Relaxed crystal structures

ZrSn2O6 (P-31m), relaxed in r2SCAN+rVV10:
{"group": "P-31m", "cell": {"a": 5.26, "c": 4.558}, "sites": [["Zr", "1a", 0, 0, 0], ["Sn", "2d", "1/3", "2/3", 0.5], ["O", "6k", 0.3361, 0, 0.2587]]}

Sn3GeO8 (Immm), relaxed in r2SCAN+rVV10:
{"group": "Immm", "cell": {"a": 6.235, "b": 6.588, "c": 6.605}, "sites": [["Sn", "2a", 0, 0, 0], ["Sn", "4f", 0.2495, 0.5, 0], ["Ge", "2b", 0, 0.5, 0.5], ["O", "4g", 0, 0.3027, 0], ["O", "4h", 0, 0.2033, 0.5], ["O", "8m", 0.2674, 0, 0.1877]]}

TiSn3O8 (Immm), relaxed in r2SCAN+rVV10:
{"group": "Immm", "cell": {"a": 6.286, "b": 6.649, "c": 6.661}, "sites": [["Ti", "2a", 0, 0, 0], ["Sn", "2b", 0, 0.5, 0.5], ["Sn", "4f", 0.2492, 0.5, 0], ["O", "4g", 0, 0.2995, 0], ["O", "4h", 0, 0.1965, 0.5], ["O", "8m", 0.2392, 0, 0.1908]]}

Bi2Sn2Se5 (P-3m1), relaxed in r2SCAN+rVV10:
{"group": "P-3m1", "cell": {"a": 4.182, "c": 16.697}, "sites": [["Bi", "2c", 0, 0, 0.3261], ["Sn", "2d", "1/3", "2/3", 0.1061], ["Se", "1a", 0, 0, 0], ["Se", "2d", "1/3", "2/3", 0.4173], ["Se", "2d", "1/3", "2/3", 0.7904]]}
